Relaxed structures: amorphous SiO2/HfO2 with an oxide layer of 50% Be and 50% W

Each slab has the added oxide between SiO2 below and HfO2 above. Learned potentials melted, quenched and relaxed it. DFT then relaxed only its middle, for up to 12 steps.

A slab (Be4Hf24O112Si24W4), relaxed in r2SCAN:
168
Lattice="10.5 0 0 0 10.5 0 0 0 30" pbc="T T F"
O 2.996 5.014 5.454
O 5.246 6.572 5.795
O 5.366 3.873 5.855
Si 4.455 5.193 6.157
O 0.257 4.085 6.419
O 7.318 8.254 6.39
Si 1.819 4.564 6.522
O 7.016 1.911 6.594
O 10.146 8.079 6.744
Si 5.887 7.631 6.88
O 3.101 0.407 6.975
O 2.465 3.141 7.043
Si 5.922 2.995 7.115
O 4.772 8.794 7.133
O 1.563 6.036 7.185
Si 8.675 8.676 7.227
O 8.685 10.321 7.276
Si 8.118 1.306 7.628
Si 0.922 7.451 7.624
O 2.119 8.527 7.561
Si 3.167 1.871 7.723
O 9.255 2.443 7.739
Si 3.418 9.474 7.708
O 4.248 5.209 7.815
O 4.739 2.2 7.871
Si 10.026 3.853 7.872
O 6.521 4.073 8.206
O 9.201 5.213 8.272
O 6.17 6.789 8.253
Si 5.619 5.339 8.725
O 8.483 7.932 8.653
O 7.323 1.287 9.042
O 0.644 3.569 9.026
O 0.328 7.123 9.118
O 2.486 1.594 9.179
Si 9.276 6.598 9.171
O 3.622 9.763 9.311
Si 1.504 2.782 10.114
Si 2.716 0.082 10.286
O 5.254 5.273 10.258
O 1.318 9.932 10.541
Si 7.15 1.701 10.593
O 8.817 6.295 10.694
O 6.088 2.897 10.914
O 2.659 3.511 10.941
O 8.553 2.463 10.97
O 0.57 1.999 11.15
O 6.81 0.343 11.303
O 6.849 7.945 11.403
Si 5.805 4.382 11.508
O 9.551 9.027 11.454
O 3.519 0.554 11.574
Be 7.155 9.406 11.717
Si 7.735 6.716 11.899
Si 9.734 2.428 12.027
O 6.985 5.257 12.147
O 1.66 7.682 12.196
W 0.59 9.123 12.22
Si 3.12 3.626 12.539
O 10.072 3.907 12.606
O 4.594 4.226 12.57
O 1.386 0.157 13.067
Si 2.916 0.655 13.112
O 9.351 1.343 13.182
O 2.072 4.622 13.229
O 7.699 9.663 13.184
O 3.01 2.241 13.373
O 8.307 7.096 13.414
Si 0.532 4.631 13.697
Si 8.066 0.59 13.835
Be 1.446 7.392 13.835
O 0.12 8.54 13.94
O 6.829 1.683 13.966
O 0.308 6.178 14.051
O 3.712 10.231 14.164
Be 9.628 7.234 14.351
O 5.417 8.296 14.491
O 2.71 7.686 14.8
Hf 7.352 8.499 14.881
Si 3.949 8.791 14.925
O 0.31 3.715 15.032
O 8.043 0.02 15.361
O 7.78 4.74 15.507
O 4.859 2.592 15.676
W 6.247 1.616 15.772
O 8.973 7.597 15.765
O 1.675 5.548 16.489
O 3.905 8.904 16.558
O 5.712 0.166 16.668
W 0.903 3.96 16.784
O 7.434 2.424 16.922
O 4.744 6.124 16.871
O 2.086 2.761 17.026
Hf 3.046 7.018 17.046
O 6.987 8.393 17.004
W 8.213 4.207 17.063
Be 8.452 7.864 17.18
O 9.814 2.931 17.375
O 9.635 5.371 17.449
O 6.995 4.765 18.21
Hf 5.538 9.227 18.199
O 1.326 7.709 18.557
O 9.201 7.876 18.578
O 3 5.691 18.704
O 4.089 7.878 18.734
O 1.41 0.453 18.795
O 9.374 0.497 18.779
Hf 5.127 5.664 18.755
O 4.428 0.75 18.907
O 0.872 4.186 18.88
O 4.569 3.624 18.986
Hf 0.212 2.106 19.159
Hf 0.106 6.116 19.166
Hf 0.176 9.399 19.196
O 6.418 7.059 19.408
Si 5.082 2.153 19.51
O 6.662 1.981 19.707
O 6.93 9.607 19.651
Hf 2.868 0.465 20.343
Hf 8.057 0.709 20.306
Hf 2.677 4.297 20.271
Hf 2.847 7.577 20.341
Hf 7.951 7.769 20.323
O 1.818 2.385 20.365
O 9.254 6.181 20.584
O 1.552 9.246 20.623
O 9.491 2.2 20.703
O 1.471 5.945 20.69
O 4.184 5.834 20.794
O 4.059 9.333 20.828
O 9.32 9.379 20.785
O 4.223 2.176 20.891
O 2.92 0.625 22.449
O 8.171 0.625 22.438
O 2.921 4.104 22.447
O 8.172 4.103 22.439
O 2.934 7.614 22.444
O 8.185 7.614 22.434
O 0.201 0.616 22.645
O 5.449 0.616 22.644
O 0.202 4.109 22.645
O 5.45 4.109 22.644
O 0.212 7.612 22.635
O 5.46 7.613 22.632
Hf 4.333 2.363 22.935
Hf 9.585 2.361 22.928
Hf 4.345 5.862 22.926
Hf 9.598 5.86 22.922
Hf 4.345 9.363 22.928
Hf 9.597 9.363 22.92
Hf 1.675 0.613 24.036
Hf 6.928 0.614 24.027
Hf 1.677 4.109 24.035
Hf 6.928 4.109 24.028
Hf 1.683 7.611 24.029
Hf 6.934 7.612 24.02
O 2.971 2.364 24.416
O 8.222 2.363 24.407
O 2.979 5.861 24.399
O 5.79 5.867 24.448
O 8.229 5.861 24.39
O 2.979 9.364 24.4
O 5.791 9.36 24.45
O 8.23 9.365 24.389
O 0.527 2.361 24.458
O 5.78 2.363 24.456
O 0.538 5.865 24.452
O 0.537 9.359 24.451

A slab (Be4Hf24O112Si24W4), relaxed in r2SCAN:
168
Lattice="10.5 0 0 0 10.5 0 0 0 29" pbc="T T F"
O 10.183 8.895 5.045
O 0.717 1.18 5.268
O 9.416 6.224 5.316
O 10.373 3.712 5.394
O 7.665 4.291 5.666
Si 0.645 10.102 5.74
O 4.187 0.811 5.763
O 5.076 3.48 5.808
Si 9.2 7.764 5.811
O 2.51 2.918 5.945
O 7.568 8.087 5.865
O 2.205 9.547 5.896
Si 9.216 4.729 5.97
Si 0.905 2.618 6.071
O 4.89 8.663 6.218
Si 3.995 2.358 6.337
Si 6.223 4.49 6.414
O 5.842 6.102 6.375
Si 3.746 9.859 6.436
Si 6.169 7.696 6.674
O 10.27 10.38 7.073
O 9.73 7.758 7.346
O 9.373 4.705 7.6
O 0.59 2.769 7.691
O 6.368 3.982 7.941
O 4.166 2.169 7.957
Si 9.988 9.17 8.087
O 3.679 10.112 8.057
O 6.127 0.39 8.238
O 6.428 7.874 8.297
Si 10.389 3.931 8.613
Si 4.596 0.791 8.72
O 0.977 9.071 8.707
O 8.571 9.499 8.764
O 8.325 1.512 9.046
Si 7.486 0.138 9.095
O 1.018 4.969 9.102
Si 6.179 4.339 9.485
O 6.989 5.688 9.696
Si 6.813 7.268 9.755
O 9.654 3.433 9.978
O 4.647 4.565 9.957
O 2 7.166 10.216
Si 1.339 8.642 10.245
O 4.495 1.087 10.292
Si 8.391 2.498 10.322
O 6.946 3.243 10.41
O 8.224 7.636 10.43
Si 1.281 5.733 10.501
O 7.017 10.289 10.607
O 5.59 7.689 10.722
O 10.46 8.625 11.103
O 2.277 9.667 11.07
O 10.321 6.03 11.179
O 2.329 4.81 11.314
Si 3.928 4.617 11.428
Si 9.457 7.388 11.43
O 8.531 1.608 11.696
Si 4.609 1.614 11.831
Si 7.363 0.49 12.026
O 4.255 3.158 12.04
Si 5.112 7.365 12.232
O 4.554 5.845 12.294
O 6.045 1.296 12.492
Si 3.012 9.719 12.514
O 4.022 8.49 12.622
O 3.553 0.723 12.672
O 8.884 7.473 12.93
O 7.738 9.865 13.1
O 1.518 6.904 13.288
O 6.306 7.572 13.286
Si 7.683 8.32 13.671
O 2.089 9.617 13.878
O 2.883 3.942 14.238
O 10.345 9.254 14.626
W 1.383 7.833 14.713
Hf 0.878 0.436 15.081
O 7.97 8.289 15.244
O 9.903 1.859 15.32
Be 9.458 8.193 15.377
O 0.022 7.084 15.648
O 2.426 1.642 15.732
O 2.79 7.449 15.749
W 2.872 3.562 15.887
O 7.169 1.763 16.239
O 8.336 4.136 16.428
O 1.269 4.083 16.503
W 8.775 2.438 16.608
O 3.857 5.019 16.571
O 1.016 10.102 16.738
O 4.368 2.486 16.893
Be 3.369 1.178 16.998
Be 3.145 6.592 17.049
O 4.229 10.311 17.05
Be 5.901 2.111 17.213
O 9.052 1.065 18.044
O 1.839 6.454 18.01
O 6.387 3.347 18.21
O 9.711 3.323 18.198
O 6.456 5.878 18.321
O 4.178 6.771 18.256
O 6.133 0.822 18.397
O 2.529 1.096 18.424
O 9.612 5.982 18.43
O 6.095 8.844 18.358
Hf 4.675 4.7 18.472
Hf 0.854 4.777 18.509
O 9.67 8.991 18.476
O 2.743 4 18.742
Hf 8.026 4.73 18.677
O 2.878 8.999 18.654
Hf 1.076 9.894 18.713
Hf 7.884 9.886 18.736
W 4.573 9.861 18.757
Hf 2.745 7.172 19.786
Hf 6.1 7.191 19.842
Hf 9.687 2.05 19.909
Hf 2.675 2.359 19.946
Hf 9.722 7.356 19.909
Hf 6.273 2.117 19.97
O 4.591 3.148 20.06
O 0.819 3.216 20.079
O 0.998 8.365 20.088
O 7.857 8.36 20.069
O 4.461 0.563 20.24
O 8.005 3.206 20.152
O 4.531 8.47 20.228
O 0.723 0.634 20.273
O 0.976 5.86 20.342
O 7.96 0.585 20.35
O 4.494 5.775 20.372
O 7.934 5.868 20.388
O 2.687 1.736 22.004
O 6.186 1.733 22.005
O 9.693 1.738 22.006
O 2.685 6.985 22.003
O 6.19 6.982 22
O 9.697 6.987 22.003
O 2.684 4.458 22.201
O 6.186 4.455 22.197
O 9.687 4.458 22.197
O 2.688 9.708 22.204
O 6.187 9.706 22.198
O 9.689 9.708 22.203
Hf 0.938 0.323 22.49
Hf 4.436 0.322 22.489
Hf 7.936 0.32 22.49
Hf 0.936 5.575 22.487
Hf 4.434 5.57 22.483
Hf 7.936 5.57 22.485
Hf 2.683 2.985 23.59
Hf 6.184 2.984 23.589
Hf 9.687 2.987 23.59
Hf 2.688 8.234 23.589
Hf 6.187 8.232 23.587
Hf 9.69 8.236 23.591
O 0.937 1.694 23.962
O 4.435 1.688 23.962
O 7.933 1.689 23.961
O 0.933 4.136 24.016
O 4.435 4.13 24.011
O 7.935 4.131 24.012
O 0.937 6.941 23.963
O 4.438 6.937 23.956
O 7.938 6.939 23.956
O 0.939 9.384 24.02
O 4.439 9.379 24.014
O 7.935 9.38 24.015

A slab (Be4Hf24O112Si24W4), relaxed in r2SCAN:
168
Lattice="10.5 0 0 0 10.5 0 0 0 29" pbc="T T F"
O 1.71 0.561 5.117
O 2.025 3.406 5.244
O 2.77 6.049 5.506
O 9.518 6.581 5.496
O 8.828 3.955 5.555
O 4.935 7.755 5.62
O 2.35 8.626 5.624
O 10.242 9.147 5.59
Si 1.447 2 5.837
O 10.325 1.927 5.96
Si 1.227 9.735 5.96
O 7.623 1.511 6.065
Si 3.375 7.465 6.075
Si 2.111 4.739 6.22
O 7.717 8.217 6.171
Si 8.882 2.516 6.332
Si 9.522 5.212 6.339
Si 9.323 7.994 6.279
Si 6.15 8.318 6.591
O 0.576 4.932 6.719
O 5.924 9.937 6.683
Si 6.875 0.625 7.231
O 2.175 1.933 7.295
O 3.033 4.495 7.516
O 1.116 10.161 7.549
O 8.635 5.38 7.706
O 3.365 7.484 7.7
O 9.944 7.774 7.785
O 8.842 2.826 7.93
O 5.944 7.46 7.971
O 8.086 10.448 8.076
O 5.98 1.523 8.223
Si 1.67 0.915 8.447
Si 8.258 4.146 8.682
Si 4.543 7.228 8.79
O 6.67 3.954 8.905
Si 3.279 4.412 9.089
O 0.418 1.89 9.284
Si 10.094 8.377 9.293
Si 5.77 2.667 9.361
O 4.232 3.141 9.45
O 4.157 5.75 9.423
Si 7.894 9.877 9.597
O 10.439 9.927 9.594
O 1.775 4.201 9.718
O 2.537 0.591 9.764
O 9.441 4.163 9.841
O 8.528 8.419 9.838
O 6.34 9.87 9.914
Be 9.998 0.777 9.96
O 4.385 8.21 10.023
Si 0.391 3.435 10.109
O 0.702 7.507 10.065
O 8.502 0.682 10.517
O 6.334 2.174 10.788
Si 5.248 9.217 10.918
Si 2.719 0.187 11.407
O 4.296 10.367 11.447
O 0.387 3.018 11.629
Si 1.271 7.82 11.581
Si 7.508 1.492 11.666
O 1.825 9.347 11.671
O 2.531 6.821 11.859
O 5.385 5.698 12.147
O 5.992 8.496 12.13
O 8.055 6.269 12.32
O 8.443 2.551 12.362
O 3.119 3.956 12.464
O 0.065 7.447 12.549
O 6.935 0.371 12.629
O 2.519 1.261 12.584
W 3.687 5.616 12.711
Be 6.82 5.56 12.825
Si 9.984 2.699 12.982
O 8.449 8.784 13.05
Si 9.039 7.25 13.121
Si 6.956 9.328 13.155
Be 3.243 2.631 13.454
O 0.011 1.333 13.581
O 9.956 3.966 13.935
Be 1.506 1.193 13.987
O 4.773 2.76 14.039
O 6.721 4.686 14.107
O 3.681 5.894 14.389
O 9.14 6.769 14.642
O 6.283 9.197 14.591
O 2.221 2.546 14.673
O 1.895 10.46 15.09
W 5.997 3.393 15.202
O 6.791 1.738 15.466
Hf 9.337 5.037 15.511
O 8.3 10.212 16.096
O 7.796 3.843 16.236
O 4.629 10.353 16.163
O 0.747 5.068 16.283
Hf 1.511 3.226 16.418
W 6.593 9.81 16.363
O 4.957 3.964 16.533
O 10.223 2.507 16.555
W 2.89 10.462 16.564
Hf 8.409 1.743 16.913
O 9.059 5.91 17.335
O 6.54 8.346 17.282
O 2.61 1.498 17.482
O 2.519 9.163 17.652
O 6.559 0.591 17.762
O 2.33 3.914 18.144
O 2.6 6.582 18.054
O 6.09 5.827 18.181
Hf 0.527 5.974 18.314
O 10.296 7.867 18.323
O 9.595 0.611 18.399
Hf 4.12 5.223 18.404
O 7.977 2.868 18.52
Hf 7.915 4.899 18.514
O 9.979 4.324 19.163
Hf 6.278 7.498 19.507
O 4.938 9.07 19.485
Hf 9.813 9.297 19.492
Hf 2.977 2.436 19.63
Hf 2.621 8.011 19.637
Hf 6.249 0.13 19.72
Hf 9.667 2.329 19.685
O 4.303 3.879 19.747
O 7.65 9.051 19.666
O 4.466 1.155 20.048
O 1.065 1.768 20.044
O 4.394 6.602 20.007
O 7.849 6.216 20.052
O 1.241 6.515 20.13
O 1.204 9.356 20.057
O 7.998 1.129 20.251
O 9.749 2.542 21.749
O 9.754 7.788 21.745
O 2.755 2.538 21.755
O 6.255 2.545 21.761
O 2.764 7.787 21.75
O 6.27 7.793 21.754
O 2.762 0.011 21.942
O 6.26 0.015 21.95
O 9.757 0.014 21.939
O 9.759 5.26 21.947
O 2.76 5.259 21.951
O 6.259 5.266 21.957
Hf 1.008 1.127 22.228
Hf 4.51 1.13 22.241
Hf 8.008 1.134 22.235
Hf 1.009 6.373 22.232
Hf 4.51 6.378 22.24
Hf 8.012 6.381 22.236
Hf 2.756 3.788 23.343
Hf 6.257 3.795 23.347
Hf 9.756 3.789 23.339
Hf 2.762 9.04 23.333
Hf 6.265 9.043 23.339
Hf 9.76 9.042 23.329
O 1.001 2.493 23.704
O 4.503 2.496 23.717
O 8.008 2.5 23.712
O 1.01 7.745 23.699
O 4.515 7.746 23.709
O 8.02 7.749 23.711
O 1.007 4.936 23.767
O 4.504 4.939 23.771
O 8.009 4.944 23.768
O 1.011 10.187 23.754
O 4.51 10.187 23.763
O 8.013 10.193 23.761

A slab (Be4Hf24O112Si24W4), relaxed in r2SCAN:
168
Lattice="10.5 0 0 0 10.5 0 0 0 29" pbc="T T F"
O 8.546 9.016 5.06
O 9.991 1.163 5.257
O 8.214 6.169 5.29
O 1.482 3.083 5.685
O 9.409 3.753 5.702
Si 7.879 7.685 5.823
Si 9.007 10.452 5.811
O 6.736 4.058 5.886
O 7.59 0.715 6.028
Si 10.462 2.546 6.046
O 2.165 5.665 5.969
O 6.249 7.796 5.979
Si 8.198 4.75 6.132
O 4.088 3.887 6.306
O 3.49 7.952 6.272
Si 2.477 4.132 6.453
O 5.176 10.099 6.495
Si 4.969 8.501 6.716
Si 5.566 3.624 6.934
Si 2.273 7.023 6.867
O 0.841 7.789 6.916
Si 6.334 0.602 7.046
O 9.816 9.944 7.136
O 5.664 2.043 7.247
O 8.616 7.689 7.261
O 10.492 2.224 7.628
Si 10.016 8.405 7.637
O 8.33 4.993 7.749
O 2.137 4.033 8.038
O 5.89 4.426 8.333
O 4.992 8.235 8.305
O 6.987 0.029 8.412
O 2.608 6.528 8.392
Si 7.31 4.896 9.013
Si 0.099 1.616 9.153
Si 2.004 5.232 9.168
O 9.984 8.267 9.223
O 1.103 0.338 9.441
O 9.046 1.227 9.445
O 7 6.464 9.369
Si 5.672 7.395 9.54
O 0.566 5.835 9.698
Si 7.578 0.72 9.762
O 6.497 1.781 10.328
O 0.424 2.717 10.343
O 7.718 4.016 10.258
O 4.614 6.473 10.282
Si 0.238 7.321 10.301
O 2.776 4.737 10.482
O 1.581 8.221 10.544
O 6.106 8.588 10.514
Si 1.452 9.856 10.771
Si 6.554 3.208 11.103
O 5.154 3.971 11.119
O 7.906 10.268 11.118
Si 4.13 5.251 11.22
O 2.918 10.312 11.36
O 9.703 7.14 11.529
O 0.198 9.977 11.745
Be 9.426 0.22 11.84
Si 6.72 9.286 11.787
Si 0.006 2.745 11.936
O 9.459 1.618 12.32
O 9.778 4.111 12.432
O 5.534 10.179 12.414
O 7.168 3.157 12.581
Si 3.907 9.943 12.618
O 3.92 5.748 12.703
Si 8.66 7.083 12.746
O 7.569 8.304 12.735
O 1.417 2.625 12.839
O 7.817 5.701 12.816
Si 8.303 4.179 13.136
O 3.701 8.471 13.119
Be 3.888 7.021 13.499
O 3.551 0.679 13.704
O 9.492 7.176 14.135
W 2.313 1.913 14.286
O 8.371 3.818 14.71
O 3.993 6.839 15.083
O 1.208 1.02 15.191
O 2.989 3.136 15.385
O 8.182 0.856 15.504
O 1.647 8.178 15.67
W 9.008 7.173 15.936
W 8.152 2.513 16.048
O 7.46 6.441 15.969
O 8.77 8.955 16.083
O 6.287 2.678 16.247
W 2.841 7.158 16.385
O 9.917 2.625 16.524
O 10.155 5.853 16.485
Be 2.966 3.962 16.837
O 2.288 5.484 16.759
Be 8.422 10.304 16.787
O 4.107 7.719 17.734
O 4.369 4.156 17.786
O 7.177 10.323 17.832
O 9.629 0.297 17.877
O 2.036 3.279 17.914
O 7.92 2.305 17.986
O 9.461 7.62 18.083
O 4.646 0.672 18.184
Hf 5.734 2.529 18.206
O 1.554 7.593 18.178
O 6.635 7.579 18.204
O 1.649 0.393 18.337
Hf 0.345 2.102 18.3
O 6.839 4.351 18.499
Hf 0.129 5.887 18.472
Hf 5.584 5.859 18.524
Hf 5.542 9.33 18.462
O 10.09 3.991 18.638
Hf 0.28 9.277 18.597
Hf 8.157 0.541 19.583
Hf 2.913 3.973 19.638
Hf 3.111 0.714 19.691
Hf 8.39 3.778 19.721
O 3.988 5.857 19.742
Hf 8.043 7.58 19.723
O 4.205 2.481 19.83
O 9.101 5.835 19.834
Hf 2.86 7.581 19.758
O 3.997 9.286 19.838
O 9.517 1.997 19.953
O 9.275 9.304 19.962
O 6.822 2.172 20.108
O 1.497 5.739 20.051
O 1.644 2.304 20.161
O 6.572 6.106 20.236
O 1.451 9.134 20.218
O 6.682 9.358 20.152
O 2.662 0.533 21.805
O 7.914 0.535 21.813
O 2.66 4.037 21.806
O 7.911 4.038 21.813
O 2.662 7.535 21.805
O 7.913 7.534 21.812
O 0.134 0.54 22.004
O 5.386 0.542 22.004
O 0.132 4.04 22.002
O 5.385 4.041 22.005
O 0.135 7.539 22.003
O 5.387 7.541 22.006
Hf 1.248 2.291 22.289
Hf 6.5 2.291 22.296
Hf 1.249 5.79 22.29
Hf 6.501 5.79 22.298
Hf 1.25 9.29 22.29
Hf 6.502 9.291 22.297
Hf 3.913 0.539 23.39
Hf 9.166 0.539 23.397
Hf 3.913 4.039 23.39
Hf 9.166 4.039 23.396
Hf 3.913 7.54 23.391
Hf 9.165 7.539 23.395
O 2.618 2.288 23.76
O 5.059 2.29 23.818
O 7.87 2.291 23.769
O 10.311 2.291 23.817
O 2.62 5.791 23.761
O 5.06 5.789 23.819
O 7.871 5.791 23.772
O 10.313 5.789 23.816
O 2.62 9.287 23.763
O 5.06 9.292 23.817
O 7.872 9.287 23.77
O 10.312 9.291 23.816

A slab (Be4Hf24O112Si24W4), relaxed in r2SCAN:
168
Lattice="10.5 0 0 0 10.5 0 0 0 29" pbc="T T F"
O 1.194 2.421 5.034
O 9.444 0.815 5.393
O 1.853 4.984 5.416
O 3.773 2.955 5.459
O 1.628 7.661 5.511
O 3.962 6.274 5.738
O 5.391 8.342 5.668
O 7.312 9.922 5.692
O 5.031 0.62 5.808
Si 2.246 3.444 5.751
O 1.341 10.381 5.812
Si 0.433 1.247 5.855
O 9.752 8.802 5.982
Si 2.404 6.354 6.106
O 6.418 5.698 6.239
Si 0.856 8.887 6.25
Si 8.786 10.09 6.245
Si 5.823 9.786 6.281
Si 4.861 2.137 6.366
O 6.269 3.005 6.378
Si 5.295 6.881 6.381
Si 6.443 4.4 7.231
O 0.125 1.775 7.359
O 2.088 3.343 7.35
O 2.34 6.485 7.735
O 1.108 8.76 7.847
O 4.353 1.982 7.917
O 5.719 9.681 7.91
O 8.699 10.322 7.86
O 5.27 7.155 7.983
O 5.158 4.375 8.226
Si 0.986 2.712 8.339
O 7.704 4.504 8.262
Si 1.553 7.498 8.749
Si 5.941 8.342 8.839
Si 4.422 3.133 9.016
O 0.121 3.906 8.986
O 0.207 6.626 9.1
O 7.61 8.377 9.097
Si 8.405 9.831 9.312
O 1.228 1.562 9.508
O 7.341 0.497 9.719
O 2.997 3.507 9.675
Si 7.704 4.499 9.931
Si 0.046 5.232 9.888
O 9.819 10.025 10.091
O 5.309 2.439 10.171
O 2.129 7.939 10.179
O 5.551 8.792 10.402
O 7.687 2.974 10.538
O 9.044 5.199 10.501
Si 0.447 0.649 10.617
Si 6.676 1.676 10.57
O 6.474 5.363 10.621
O 1.252 5.1 10.961
Si 2.614 4.217 11.1
O 3.848 5.271 11.18
O 1.57 10.199 11.36
O 10.217 1.598 11.648
Si 1.629 8.602 11.602
Si 6.282 9.57 11.717
O 6.266 0.733 11.845
Si 5.318 5.39 11.765
O 7.868 9.079 11.934
O 0.095 8.184 12.141
O 2.53 3.232 12.33
Be 9.702 2.583 12.596
O 2.822 8.132 12.627
O 5.642 4.034 12.692
O 5.235 6.676 12.719
Si 9.177 8.657 12.868
O 5.295 9.205 12.933
O 8.197 2.429 13.144
Si 4.331 7.952 13.253
Be 1.531 3.284 13.435
O 10.489 3.619 13.364
W 6.96 3.458 13.832
O 9.641 9.991 13.786
O 8.642 7.613 13.96
O 7.741 4.942 14.28
Be 0.326 4.531 14.563
O 4.202 7.839 14.845
O 1.737 3.866 14.891
O 1.293 0.954 14.99
O 6.383 2.668 15.298
O 10.434 5.814 15.257
W 0.171 10.199 15.306
O 1.042 8.661 15.545
Hf 8.293 6.555 15.591
O 6.415 7.187 16.134
O 4.223 4.513 16.439
Hf 2.544 3.513 16.628
O 9.638 0.259 16.675
O 3.937 1.903 16.65
Hf 0.966 6.853 16.663
W 4.708 7.895 16.699
O 8.61 4.598 16.773
O 9.412 7.45 16.928
O 4.522 9.622 16.967
Hf 5.489 3.225 17.119
O 3.063 7.215 17.053
O 1.657 5.074 17.606
O 1.845 2.196 18.082
O 6.442 4.878 18.06
O 7.174 9.603 18.074
O 1.935 9.817 18.067
O 7.3 2.329 18.223
Hf 3.33 0.705 18.254
Hf 8.699 0.207 18.543
W 8.355 4.331 18.514
Be 9.546 7.447 18.527
O 5.297 7.646 18.545
O 0.659 7.178 18.63
O 4.633 2.802 18.907
O 8.811 5.965 19.046
O 9.73 3.296 19.087
O 9.524 8.914 19.136
O 4.901 0.328 19.542
Hf 2.132 5.865 19.538
O 4.059 5.613 19.565
O 10.239 0.658 19.746
Hf 6.159 9.211 19.665
Hf 0.982 9.298 19.721
Hf 5.934 5.917 19.763
Hf 6.127 2.076 19.911
Hf 0.907 2.295 19.854
O 7.423 0.471 20.277
O 2.222 0.66 20.26
O 1.886 4.05 20.338
O 7.154 4.054 20.261
O 7.06 7.538 20.368
O 2.247 7.742 20.381
O 0.862 2.33 21.965
O 6.112 2.328 21.967
O 0.861 5.831 21.964
O 6.111 5.831 21.966
O 0.861 9.332 21.964
O 6.11 9.329 21.964
O 3.39 2.322 22.162
O 8.639 2.324 22.162
O 3.389 5.821 22.161
O 8.64 5.822 22.163
O 3.389 9.322 22.161
O 8.639 9.322 22.161
Hf 7.526 0.572 22.449
Hf 2.277 4.072 22.449
Hf 2.277 7.573 22.448
Hf 7.527 7.573 22.45
Hf 2.276 0.573 22.45
Hf 7.527 4.074 22.451
Hf 10.113 5.823 23.549
Hf 4.862 9.321 23.549
Hf 4.862 2.322 23.551
Hf 10.113 2.323 23.551
Hf 4.862 5.822 23.55
Hf 10.112 9.322 23.55
O 0.908 0.577 23.923
O 6.158 0.574 23.922
O 0.908 4.078 23.92
O 6.157 4.077 23.922
O 0.908 7.578 23.92
O 6.157 7.577 23.923
O 3.717 0.571 23.976
O 8.967 0.573 23.974
O 3.716 4.071 23.976
O 8.967 4.072 23.978
O 3.717 7.571 23.974
O 8.968 7.572 23.975
